Relaxed structures: amorphous Ge17Se48Te35

A learned potential made each cell by melting and quenching, and DFT then relaxed it at 0 K.

A cell of the glass, with its volume free (Ge17Se48Te35), relaxed in r2SCAN+rVV10:
100
Lattice="14.8582 0 0 0 14.8582 0 0 0 14.8582" pbc="T T T"
Ge 12.478 3.683 0.026
Se 8.049 12.78 0.018
Ge 0.725 9.892 0.157
Se 10.521 4.94 0.335
Se 14.021 5.474 0.404
Te 5.251 5.975 0.366
Se 1.881 11.984 0.528
Te 5.241 9.323 0.655
Se 13.266 10.093 0.662
Ge 13.465 12.394 1.174
Se 12.747 1.684 1.274
Se 1.601 8.097 1.396
Te 7.577 0.024 1.458
Te 8.103 9.506 1.519
Se 7.428 5.987 1.685
Se 10.519 8.325 1.666
Se 11.327 13.197 1.895
Ge 4.168 2.44 2.074
Te 1.886 3.667 2.137
Te 3.3 14.816 2.235
Se 6.362 2.757 2.994
Se 14.759 12.85 3.134
Se 4.945 9.835 3.181
Te 6.147 13.485 3.308
Ge 11.97 2.39 3.388
Se 4.133 6.001 3.65
Se 9.638 2.536 3.677
Ge 6.435 6.458 3.816
Te 2.001 9.154 3.775
Ge 12.59 13.381 3.916
Se 12.887 4.491 4.005
Te 11.132 8.182 4.086
Te 8.547 12.287 4.314
Se 6.752 8.793 4.427
Te 0.899 2.792 4.531
Te 10.494 5.506 4.579
Se 14.325 9.109 4.603
Te 2.333 0.207 4.811
Se 12.708 0.696 4.966
Ge 6.385 3.16 5.334
Se 11.877 11.857 5.553
Te 9.662 0.688 5.724
Se 7.458 5.316 5.653
Te 3.807 12.354 5.824
Ge 3.732 5.469 5.937
Te 14.64 11.055 6.211
Se 4.236 3.178 6.288
Te 1.138 5.383 6.274
Se 7.321 1.435 6.658
Te 2.552 9.987 6.807
Te 7.677 11.989 6.926
Te 9.387 9.018 7.054
Se 4.876 6.929 7.448
Te 11.081 6.779 7.702
Se 14.152 2.516 7.889
Se 1.118 7.526 7.877
Se 2.232 0.752 8.13
Ge 3.459 13.522 8.115
Te 9.339 13.814 8.214
Te 13.133 0.08 8.345
Te 10.211 2.835 8.313
Se 13.816 10.059 8.429
Te 11.802 11.949 8.649
Te 8.544 4.971 8.935
Ge 3.092 6.759 8.986
Te 12.604 4.062 9.162
Se 5.535 13.934 9.194
Se 6.005 9.851 9.277
Se 1.94 12.246 9.436
Se 6.644 3.22 9.609
Te 8.372 8.688 9.659
Se 2.928 4.535 9.827
Ge 1.441 14.476 10.102
Se 11.022 7.281 10.328
Se 3.449 8.378 10.666
Se 14.044 14.803 10.71
Te 5.126 4.568 11.102
Se 8.289 12.069 11.199
Se 14.678 6.275 11.265
Te 12.829 8.932 11.29
Ge 6.318 10.801 11.44
Te 11.846 11.48 11.44
Ge 4.767 14.004 11.44
Se 2.775 0.346 11.958
Ge 1.656 7.64 12.024
Te 9.477 2.461 12.072
Se 6.365 0.569 12.465
Se 4.489 11.874 12.462
Se 10.217 0.082 12.579
Se 12.782 2.931 12.62
Se 0.969 9.814 12.634
Se 6.828 8.787 12.748
Se 0.316 2.748 12.826
Ge 8.091 13.825 12.77
Ge 0.381 5.051 13.265
Se 2.501 6.078 13.603
Se 8.792 9.458 13.861
Te 0.151 13.406 14.181
Te 4.832 3.162 14.536
Te 8.634 3.324 14.536

A cell of the glass, with its volume free (Ge17Se48Te35), relaxed in r2SCAN+rVV10:
100
Lattice="14.8778 0 0 0 14.8778 0 0 0 14.8778" pbc="T T T"
Ge 10.534 6.929 0.212
Se 14.61 3.328 0.307
Te 14.733 9.196 0.339
Ge 13.633 5.46 0.647
Se 4.043 7.95 0.808
Te 8.067 14.658 0.843
Se 7.605 9.629 1.057
Se 6.046 13.346 1.707
Se 2.618 14.031 1.671
Se 3.271 2.876 1.892
Se 9.601 3.407 2.155
Ge 5.834 8.506 2.216
Se 14.165 12.016 2.159
Ge 0.931 3.136 2.34
Se 11.092 7.515 2.402
Te 1.888 11.692 2.484
Ge 7.15 11.4 2.566
Te 2.385 6.65 2.676
Te 11.742 0.144 2.792
Te 7.31 2.229 2.794
Se 13.187 6.133 2.893
Se 6.394 6.319 3.002
Ge 9.324 14.199 3.192
Se 0.081 1.21 3.422
Se 9.235 11.886 3.616
Te 0.844 8.717 3.668
Se 5.382 10.308 3.764
Se 0.58 4.864 3.903
Te 11.133 2.69 4.074
Te 13.043 11.405 4.354
Se 8.05 0.644 4.708
Se 8.956 8.727 4.761
Ge 7.465 6.892 5.009
Te 3.3 14.271 5.247
Te 1.547 1.527 5.487
Te 10.99 5.551 5.538
Te 1.226 12.339 5.543
Te 12.336 14.087 5.641
Se 8.514 4.886 5.846
Se 5.405 3.185 6.275
Te 1.526 8.846 6.394
Se 5.871 7.848 6.52
Ge 7.782 9.246 6.777
Se 12.199 1.637 6.896
Se 0.631 6.549 7.1
Se 12.747 9.035 7.148
Te 4.664 11.265 7.054
Se 7.279 11.555 7.068
Se 10.288 11.648 7.217
Te 4.041 1 7.755
Se 11.93 5.215 7.914
Te 10.118 2.467 8.215
Ge 13.462 7.058 8.201
Te 7.932 0.776 8.266
Ge 5.409 4.203 8.338
Te 12.497 12.903 8.287
Se 0.679 3.471 8.44
Se 9.057 8.087 8.437
Ge 10.802 9.665 8.359
Te 0.416 12.613 8.374
Se 3.729 5.881 8.679
Te 7.646 5.176 9.128
Te 2.654 14.089 9.61
Te 4.367 11.931 9.72
Ge 2.489 4.201 9.819
Te 14.713 1.628 9.956
Te 4.488 2.5 10.244
Te 7.637 10.822 10.338
Se 13.685 7.033 10.61
Se 11.356 10.171 10.639
Se 9.187 12.789 10.788
Te 7.764 0.011 10.917
Te 14.498 9.42 10.916
Te 10.794 1.575 11.339
Se 6.416 5.952 11.265
Se 10.308 6.266 11.277
Te 13.05 3.182 11.513
Se 2.05 9.095 11.655
Se 1.488 4.742 11.928
Ge 10.132 8.582 11.946
Se 7.938 9.419 12.412
Ge 8.389 5.545 12.492
Te 4.599 13.06 12.961
Se 8.535 3.222 13.088
Se 3.356 4.638 13.312
Se 1.64 1.073 13.404
Se 0.679 12.374 13.518
Ge 1.807 10.235 13.728
Se 11.038 0.742 13.915
Se 11.352 8.84 13.953
Se 5.405 1.484 14.143
Se 0.055 6.879 14.116
Te 11.295 13.13 14.128
Ge 2.452 13.826 14.176
Ge 3.254 2.494 14.403
Te 4.329 10.595 14.402
Se 8.842 12.462 14.445
Se 11.559 4.872 14.531
Se 8.178 6.637 14.62
Te 6.62 3.686 14.812

A cell of the glass, with its volume free (Ge17Se48Te35), relaxed in r2SCAN+rVV10:
100
Lattice="14.9994 0 0 0 14.9994 0 0 0 14.9994" pbc="T T T"
Te 7.981 6.277 0.014
Se 0.008 3.055 0.056
Ge 4.957 0.253 0.49
Te 9.649 1.147 0.54
Te 7.652 3.103 0.728
Te 3.832 3.966 0.924
Se 4.6 12.95 0.955
Se 8.574 12.026 1.086
Se 11.847 2.234 1.199
Se 5.502 9.652 1.161
Ge 0.712 12.829 1.22
Se 13.362 10.247 1.465
Se 13.346 12.603 1.55
Se 0.79 7.71 1.779
Se 4.446 6.276 1.856
Te 10.138 7.632 1.86
Se 1.518 14.959 1.92
Ge 7.38 10.459 2.426
Se 5.557 1.461 2.48
Se 1.92 11.364 2.618
Ge 0.215 9.738 2.893
Te 12.581 0.598 3.053
Ge 2.667 7.101 3.165
Te 10.914 5.505 3.426
Te 7.134 4.617 3.619
Se 8.528 8.758 3.589
Se 10.227 12.347 3.903
Se 6.385 11.663 4.235
Te 4.439 14.851 4.231
Se 3.613 8.947 4.373
Te 8.996 2.624 4.483
Te 12.818 6.981 4.756
Se 13.527 2.129 4.909
Se 13.919 13.282 4.895
Se 1.634 5.998 5.028
Se 14.891 9.578 5.282
Te 12.119 11.578 5.449
Ge 8.39 12.198 5.422
Ge 1.817 8.274 5.782
Te 3.786 3.568 5.903
Te 5.87 5.356 5.922
Se 11.11 8.201 6.182
Te 5.307 1.304 6.366
Se 1.441 0.301 6.514
Se 8.273 14.293 6.568
Se 12.638 1.316 6.927
Se 3.203 12.006 6.89
Ge 14.217 14.508 6.921
Se 8.932 10.489 6.969
Te 9.244 3.244 7.1
Se 11.452 4.511 7.51
Se 5.363 8.913 7.756
Ge 10.926 6.77 8.141
Se 1.921 8.321 8.124
Ge 2.023 13.656 8.172
Ge 3.423 10.173 8.398
Ge 7.143 10.251 8.523
Se 1.163 2.983 8.656
Ge 8.292 13.493 8.811
Te 14.636 12.93 8.962
Te 13.235 9.674 9.339
Se 6.296 12.311 9.284
Te 5.003 5.578 9.427
Te 6.108 3.071 9.464
Se 12.89 7.13 9.487
Se 10.328 12.45 9.46
Te 8.666 6.813 9.577
Te 1.087 5.182 9.935
Se 3.204 14.851 9.9
Se 8.493 3.731 10.135
Se 12.183 0.555 10.154
Se 8.386 9.279 10.281
Se 8.211 0.229 10.412
Te 1.162 1.244 10.552
Te 2.982 11.011 10.803
Ge 10.348 14.279 10.986
Se 11.617 4.217 11.275
Se 3.245 5.145 11.256
Te 1.315 8.896 11.699
Te 12.945 2.143 11.963
Te 13.243 10.534 11.979
Te 7.975 3.256 12.727
Te 14.375 6.226 12.698
Se 5.077 7.994 12.666
Se 6.518 11.535 12.808
Se 6.585 5.402 12.89
Te 10.776 11.111 13.062
Se 10.709 13.665 13.265
Se 14.954 14.671 13.373
Te 10.539 4.904 13.5
Te 1.222 12.5 13.699
Se 8.582 8.527 13.824
Te 2.874 8.208 13.934
Se 3.494 1.435 13.971
Ge 6.432 9.472 13.954
Se 6.888 0.007 14.075
Te 12.229 7.222 14.054
Te 1.556 5.072 14.421
Ge 1.281 1.068 14.819
Ge 6.683 12.756 14.801

A cell of the glass, with its volume free (Ge17Se48Te35), relaxed in r2SCAN+rVV10:
100
Lattice="14.7936 0 0 0 14.7936 0 0 0 14.7936" pbc="T T T"
Se 7.048 1.762 0.155
Te 9.14 7.716 0.26
Ge 0.61 8.925 0.292
Se 13.47 1.289 0.598
Te 2.726 0.381 0.658
Ge 13.515 3.646 0.812
Se 5.173 8.798 0.782
Te 10.79 10.747 1.046
Se 4.452 3.978 1.051
Se 2.024 7.19 1.162
Te 7.844 14.299 1.175
Ge 7.356 9.029 1.668
Se 8.425 11.234 1.903
Ge 6.429 3.116 2.021
Se 14.674 10.311 2.072
Se 8.01 4.851 2.533
Te 1.079 13.974 2.517
Te 2.049 11.412 2.826
Se 12.845 4.656 2.858
Te 3.119 4.422 3.181
Te 5.584 13.288 3.201
Te 12.029 14.412 3.506
Te 2.483 7.935 3.61
Se 0.367 1.999 3.699
Se 6.09 1.759 3.989
Se 6.98 8.803 4.018
Te 5.138 6.994 4.133
Te 12.265 11.769 4.129
Te 11.553 8.181 4.205
Te 2.815 2.015 4.481
Se 9.921 2.433 4.628
Te 14.702 4.655 4.632
Te 14.231 7.571 4.684
Ge 8.33 4.172 4.792
Te 8.113 12.956 4.788
Te 13.297 0.996 5.531
Se 6.228 3.497 5.596
Te 4.022 13.45 5.582
Se 8.926 5.983 6.167
Te 10.692 11.979 6.455
Te 14.558 10.104 6.643
Se 7.59 14.625 6.645
Ge 9.472 1.31 6.681
Te 10.722 9.104 6.688
Se 12.185 4.117 6.791
Te 0.53 12.76 6.794
Te 2.411 9.209 6.862
Se 11.387 0.096 7.321
Te 5.612 8.005 7.318
Te 5.035 11.626 7.321
Ge 10.1 4.711 7.842
Se 1.283 5.023 7.973
Se 4.595 5.756 8.15
Se 4.129 2.54 8.324
Se 8.809 2.791 8.448
Ge 13.735 4.807 8.446
Te 7.916 11.41 8.56
Se 2.206 1.204 8.75
Se 13.372 7.161 8.761
Se 2.377 8.706 9.35
Te 14.624 13.585 9.31
Ge 0.859 6.911 9.421
Te 9.755 6.572 9.625
Se 6.654 8.239 9.767
Te 4.906 13.741 9.789
Te 10.119 10.323 9.991
Se 13.724 3.327 10.336
Se 11.135 12.656 10.349
Se 7.409 13.233 10.298
Ge 5.438 6.276 10.367
Ge 1.162 2.459 10.562
Ge 4.701 2.731 10.635
Se 1.552 12.237 10.627
Se 13.441 9.689 10.856
Se 6.532 4.226 11.003
Se 2.795 3.877 11.558
Se 5.028 0.674 11.753
Te 11.312 5.954 11.804
Se 0.696 6.461 11.754
Te 11.756 1.042 11.967
Te 9.593 2.722 11.958
Se 0.688 0.714 12.098
Ge 13.413 7.599 12.055
Se 5.966 10.323 12.12
Ge 0.112 11.063 12.145
Se 4.078 6.916 12.264
Ge 11.413 12.363 12.704
Ge 5.774 8.244 13.333
Se 1.856 10.009 13.382
Se 10.269 10.389 13.358
Se 13.666 12.501 13.546
Se 7.441 6.54 13.57
Se 7.583 13.347 13.619
Te 5.288 12.168 13.724
Se 10.673 14.348 13.78
Ge 0.769 1.668 14.291
Se 9.793 3.337 14.472
Se 0.816 4.056 14.547
Se 13.351 7.9 14.453
Se 11.614 4.844 14.694

A cell of the glass, with its volume free (Ge17Se48Te35), relaxed in r2SCAN+rVV10:
100
Lattice="14.7341 0 0 0 14.7341 0 0 0 14.7341" pbc="T T T"
Se 6.261 6.445 0.189
Ge 14.033 13.583 0.259
Te 4.168 4.983 0.378
Te 2.596 1.277 0.741
Se 11.906 14.485 0.85
Te 12.084 8.509 0.956
Te 14.23 5.419 1.1
Te 4.801 10.557 1.08
Te 5.009 0.203 1.504
Te 10.1 10.341 1.455
Ge 8.106 2.279 1.818
Se 1.066 9.519 1.9
Te 10.305 3.785 1.997
Se 0.734 13.365 2.12
Te 12.848 1.736 2.275
Ge 6.316 7.255 2.408
Se 8.409 14.682 2.459
Te 12.285 6.373 2.815
Se 6.529 9.586 2.769
Te 1.17 2.576 2.938
Ge 14.626 11.297 3.017
Se 8.415 6.634 3.345
Se 6.485 3.071 3.388
Te 4.9 12.893 3.364
Se 4.498 6.235 3.529
Te 12.043 11.186 3.7
Se 11.777 0.256 4.338
Ge 7.9 4.63 4.498
Se 2.794 1.421 4.626
Se 10.129 3.762 4.553
Se 3.706 9.829 4.682
Se 13.808 3.507 4.788
Te 8.255 0.513 4.955
Se 0.33 7.902 4.999
Se 0.709 11.815 5.209
Te 10.945 8.868 5.323
Ge 4.647 7.752 5.355
Te 5.628 14.409 5.682
Ge 1.637 9.744 5.782
Te 9.71 12.99 5.79
Ge 12.904 1.652 5.89
Se 6.745 8.567 6.053
Se 2.625 2.725 6.549
Se 6.834 4.63 6.595
Se 14.376 0.016 6.74
Te 13.251 8.248 6.763
Se 3.431 6.555 6.96
Te 7.473 11.902 7.062
Se 10.979 2.226 7.221
Se 9.952 6.777 7.165
Ge 7.623 6.774 7.326
Ge 1.413 1.097 7.863
Se 14.655 5.093 8.034
Se 9.119 10.112 8.073
Se 1.814 10.002 8.177
Se 2.884 13.949 8.168
Se 4.152 10.062 8.399
Se 7.337 1.057 8.528
Te 12.676 11.602 8.491
Ge 4.279 7.679 8.868
Se 3.625 4.064 9.491
Se 6.509 7.008 9.509
Te 11.592 2.417 9.706
Ge 1.268 4.085 9.749
Te 10.725 13.147 9.675
Se 0.547 1.826 9.926
Ge 13.427 5.771 9.962
Se 13.09 8.111 10.003
Te 6.633 13.832 10.027
Ge 8.887 1.956 10.129
Se 11.174 4.937 10.225
Se 2.352 7.339 10.248
Te 8.278 9.862 10.472
Te 14.443 12.065 10.614
Te 2.66 13.683 10.667
Se 7.955 3.988 10.92
Se 4.873 0.182 11.512
Te 3.662 10.641 11.612
Se 0.151 4.962 11.68
Te 12.952 14.188 11.671
Se 9.118 0.381 11.915
Te 9.976 11.567 11.918
Te 9.68 7.259 11.976
Te 4.156 4.219 12.07
Ge 3.508 6.778 12.235
Se 5.056 8.613 12.444
Te 12.496 8.036 12.546
Se 10.661 1.962 12.9
Se 0.566 8.603 12.878
Ge 8.954 3.661 13.068
Se 0.235 0.128 13.246
Se 2.706 11.73 13.807
Te 8.303 9.549 13.907
Se 9.913 5.58 14.01
Se 13.395 11.436 14.243
Te 6.964 2.422 14.252
Se 2.358 6.736 14.352
Ge 0.781 10.345 14.39
Te 6.765 11.865 14.353
Se 13.381 3.31 14.724

A cell of the glass, with its volume free (Ge17Se48Te35), relaxed in r2SCAN+rVV10:
100
Lattice="14.931 0 0 0 14.931 0 0 0 14.931" pbc="T T T"
Se 8.792 4.312 0.072
Ge 13.636 5.515 0.07
Te 1.181 4.816 0.39
Te 7.554 9.835 0.376
Se 12.247 14.437 0.473
Te 4.044 7.465 0.587
Se 8.621 0.568 0.837
Ge 2.565 1.169 0.761
Se 11.908 4.205 1.095
Se 3.554 14.022 1.266
Se 5.851 2.063 1.512
Se 13.452 7.454 1.461
Se 0.354 1.055 1.623
Se 9.505 7.286 1.652
Se 3.672 2.905 1.958
Se 14.848 12.331 2.223
Ge 11.577 6.269 2.283
Te 10.228 11.31 2.297
Ge 5.22 0.1 2.694
Te 6.625 6 2.785
Se 3.671 11.164 2.884
Te 5.214 9.05 3.127
Te 0.527 10.13 3.28
Se 6.767 13.344 3.424
Se 14.038 3.539 3.451
Se 4.157 5.742 3.451
Te 9.185 9.063 3.474
Se 11.767 11.733 4.352
Te 12.995 9.535 4.522
Se 1.162 3.148 4.562
Se 11.337 6.07 4.63
Se 4.294 0.662 4.815
Se 0.222 6.952 4.853
Ge 13.512 5.203 5.048
Se 3.426 11.892 5.096
Ge 5.267 13.471 5.28
Te 0.563 13.967 5.429
Te 4.314 4.087 5.503
Te 7.416 3.688 5.624
Te 7.211 6.669 5.68
Te 5.991 9.496 5.723
Se 10.031 3.401 6.198
Se 13.714 0.531 6.385
Te 9.958 14.809 6.499
Ge 0.143 2.484 6.602
Te 8.617 12.443 6.767
Te 4.294 6.425 7.07
Se 13.526 4.251 7.236
Ge 0.52 7.39 7.198
Se 1.119 9.723 7.266
Se 6.253 13.185 7.426
Se 9.817 8.781 7.742
Te 1.919 13.117 7.764
Se 12.507 11.536 7.987
Se 1.976 2.148 8.113
Se 2.031 5.888 8.214
Te 6.814 2.504 8.27
Ge 9.42 2.819 8.385
Te 4.143 9.339 8.554
Ge 14.208 9.998 8.791
Se 10.489 0.705 8.873
Te 13.458 7.519 8.858
Ge 10.764 10.445 9.181
Te 8.083 7.836 9.343
Se 6.525 9.892 9.293
Te 1.08 0.177 9.426
Se 10.237 4.81 9.416
Se 8.959 11.78 10.11
Te 3.792 4.137 10.661
Te 7.297 0.629 10.815
Se 0.19 11.035 10.761
Te 3.052 8.44 11.081
Se 11.753 9.375 11.055
Se 1.351 4.435 11.236
Te 4.856 14.232 11.206
Se 12.158 13.439 11.483
Te 4.846 6.527 11.74
Te 9.454 4.795 11.92
Ge 13.027 11.237 11.901
Te 5.214 11.702 12.128
Se 9.155 11.061 12.341
Se 10.541 1.616 12.57
Se 6.747 2.396 12.596
Se 13.313 5.901 12.671
Se 11.043 6.6 12.671
Te 7.861 8.786 12.815
Se 13.898 2.194 13.088
Ge 1.125 3.206 13.259
Se 2.843 1.597 13.369
Ge 10.968 14.308 13.381
Se 0.664 13.608 13.489
Ge 8.675 2.13 13.998
Se 13.061 10.558 14.16
Te 8.617 13.421 14.154
Se 2.117 10.663 14.279
Te 1.661 8.114 14.405
Ge 14.262 0.348 14.54
Te 6.406 5.294 14.62
Ge 0.091 11.731 14.845
Te 5.599 11.846 14.877
